Relaxed structures: Pm-3m BaZrO3(110) on P-43m Cu3TaTe4(110)

2 cells of BaZrO3(110) on 1 of Cu3TaTe4(110), with [1-10] along [001]; the film is strained by −0.4% and −0.4% in the plane and +0.4% along its normal. The learned potential PET-MAD placed the film on the substrate, for up to three pairs of terminations. DFT then relaxed up to 6 Å on each side of the interface, with the rest of the substrate held and the rest of the film rigid, and the same atoms of each slab alone.

The interface (14 Ba, 18 Cu, 42 O, 6 Ta, 24 Te and 14 Zr atoms), relaxed in r2SCAN+rVV10:
118
Lattice="5.9073 0 0 0 8.3542 0 0 0 60.48" pbc="T T F"
Te 4.506 0.056 6.847
Cu 3.136 2.038 7.38
Te 1.46 6.197 8.98
Cu 0.011 8.347 9.038
Ta 2.956 8.34 9.039
Te 1.381 2.213 9.122
Te 4.481 4.18 11.062
Cu 2.918 6.252 11.118
Cu 2.976 2.077 11.157
Te 4.487 8.332 11.21
Te 1.424 2.014 13.225
Cu 0 4.177 13.225
Ta 2.954 4.177 13.225
Te 1.424 6.341 13.225
Te 4.484 0 15.239
Cu 2.954 2.089 15.314
Cu 2.954 6.266 15.314
Te 4.484 4.177 15.389
Cu 0 0 17.402
Ta 2.954 0 17.402
Te 1.424 2.163 17.402
Te 1.424 6.191 17.402
Te 4.484 4.177 19.416
Cu 2.954 2.089 19.491
Cu 2.954 6.266 19.491
Te 4.484 0 19.566
Te 1.424 2.014 21.579
Cu 0 4.177 21.579
Ta 2.954 4.177 21.579
Te 1.424 6.341 21.579
Te 4.484 0 23.593
Cu 2.954 2.089 23.668
Te 4.484 4.177 23.743
Cu 2.954 6.266 23.668
Cu 0 0 25.756
Ta 2.954 0 25.756
Te 1.424 2.163 25.756
Te 1.424 6.191 25.756
Te 4.489 4.142 27.715
Cu 2.999 6.251 27.801
Te 4.489 0.008 27.921
Cu 2.925 2.074 27.868
Cu 0.046 4.151 29.841
Te 1.39 6.361 29.817
Ta 2.975 4.22 29.892
Te 1.525 2.048 30.046
Te 4.554 4.347 32.017
Cu 2.664 6.064 31.96
O 2.051 6.971 33.499
O 1.845 2.921 33.771
Ba 0.684 0.807 34.474
O 3.839 0.805 34.597
Zr 3.482 2.887 34.779
Ba 0.703 4.97 34.781
Zr 3.529 7.087 34.854
O 3.689 5.001 35.024
O 5.338 2.839 36.056
O 5.303 7.132 36.057
O 2.301 7.225 36.355
O 2.407 2.802 36.462
Zr 0.686 2.873 37.687
O 0.727 4.996 37.661
Zr 0.669 7.101 37.719
O 0.67 0.808 37.816
Ba 3.667 0.834 37.778
Ba 3.635 4.959 37.766
O 2.175 2.901 39.204
O 5.128 2.901 39.204
O 2.175 7.078 39.204
O 5.128 7.078 39.204
Ba 0.698 0.812 40.693
O 3.652 0.812 40.693
Zr 3.652 2.901 40.693
Ba 0.698 4.989 40.693
O 3.652 4.989 40.693
Zr 3.652 7.078 40.693
O 2.175 2.901 42.182
O 5.128 2.901 42.182
O 2.175 7.078 42.182
O 5.128 7.078 42.182
O 0.698 0.812 43.671
Ba 3.652 0.812 43.671
Zr 0.698 2.901 43.671
O 0.698 4.989 43.671
Ba 3.652 4.989 43.671
Zr 0.698 7.078 43.671
O 2.175 2.901 45.159
O 5.128 2.901 45.159
O 2.175 7.078 45.159
O 5.128 7.078 45.159
Ba 0.698 0.812 46.648
O 3.652 0.812 46.648
Zr 3.652 2.901 46.648
Ba 0.698 4.989 46.648
O 3.652 4.989 46.648
Zr 3.652 7.078 46.648
O 2.175 2.901 48.137
O 5.128 2.901 48.137
O 2.175 7.078 48.137
O 5.128 7.078 48.137
O 0.717 0.814 49.639
Ba 3.646 0.814 49.59
Zr 0.662 2.903 49.64
O 0.717 4.991 49.639
Ba 3.646 4.991 49.59
Zr 0.662 7.08 49.64
O 2.36 2.899 50.935
O 2.36 7.076 50.935
O 5.261 2.902 51.24
O 5.261 7.079 51.24
Ba 0.64 0.816 52.645
Zr 3.426 2.903 52.586
Ba 0.64 4.993 52.645
Zr 3.426 7.08 52.586
O 3.824 0.815 52.731
O 3.824 4.992 52.731
O 1.825 2.902 53.649
O 1.825 7.079 53.649

The strained slab of Pm-3m BaZrO3(110) alone (14 Ba, 42 O and 14 Zr atoms), relaxed in r2SCAN+rVV10:
70
Lattice="5.9073 0 0 0 8.3542 0 0 0 33.6" pbc="T T F"
O 1.844 2.91 6.828
O 1.844 7.088 6.828
Ba 0.645 0.822 7.809
O 3.826 0.822 7.755
Ba 0.645 4.999 7.808
O 3.825 4.999 7.755
Zr 3.438 2.91 7.897
Zr 3.437 7.088 7.897
O 5.266 2.91 9.228
O 5.265 7.088 9.229
O 2.363 2.91 9.546
O 2.363 7.088 9.546
O 0.709 0.822 10.84
Zr 0.665 2.91 10.832
O 0.709 4.999 10.84
Zr 0.664 7.087 10.832
Ba 3.647 0.822 10.884
Ba 3.647 4.999 10.883
O 2.173 2.91 12.335
O 5.126 2.91 12.335
O 2.173 7.087 12.335
O 5.126 7.087 12.335
Ba 0.696 0.822 13.824
O 3.649 0.822 13.824
Zr 3.649 2.91 13.824
Ba 0.696 4.999 13.824
O 3.649 4.999 13.824
Zr 3.649 7.087 13.824
O 2.173 2.91 15.312
O 5.126 2.91 15.312
O 2.173 7.087 15.312
O 5.126 7.087 15.312
O 0.696 0.822 16.801
Ba 3.649 0.822 16.801
Zr 0.696 2.91 16.801
O 0.696 4.999 16.801
Ba 3.649 4.999 16.801
Zr 0.696 7.087 16.801
O 2.173 2.91 18.29
O 5.126 2.91 18.29
O 2.173 7.087 18.29
O 5.126 7.087 18.29
Ba 0.696 0.822 19.779
O 3.649 0.822 19.779
Zr 3.649 2.91 19.779
Ba 0.696 4.999 19.779
O 3.649 4.999 19.779
Zr 3.649 7.087 19.779
O 2.173 2.91 21.268
O 5.126 2.91 21.268
O 2.173 7.087 21.268
O 5.126 7.087 21.268
Ba 3.643 0.823 22.721
Ba 3.643 5 22.721
O 0.715 0.823 22.769
Zr 0.66 2.912 22.771
O 0.715 5 22.769
Zr 0.66 7.089 22.771
O 2.357 2.909 24.066
O 2.357 7.086 24.066
O 5.259 2.912 24.371
O 5.259 7.089 24.371
Zr 3.423 2.912 25.717
Zr 3.423 7.089 25.717
Ba 0.638 0.825 25.776
Ba 0.638 5.002 25.776
O 3.822 0.824 25.861
O 3.822 5.001 25.861
O 1.823 2.911 26.78
O 1.823 7.088 26.78
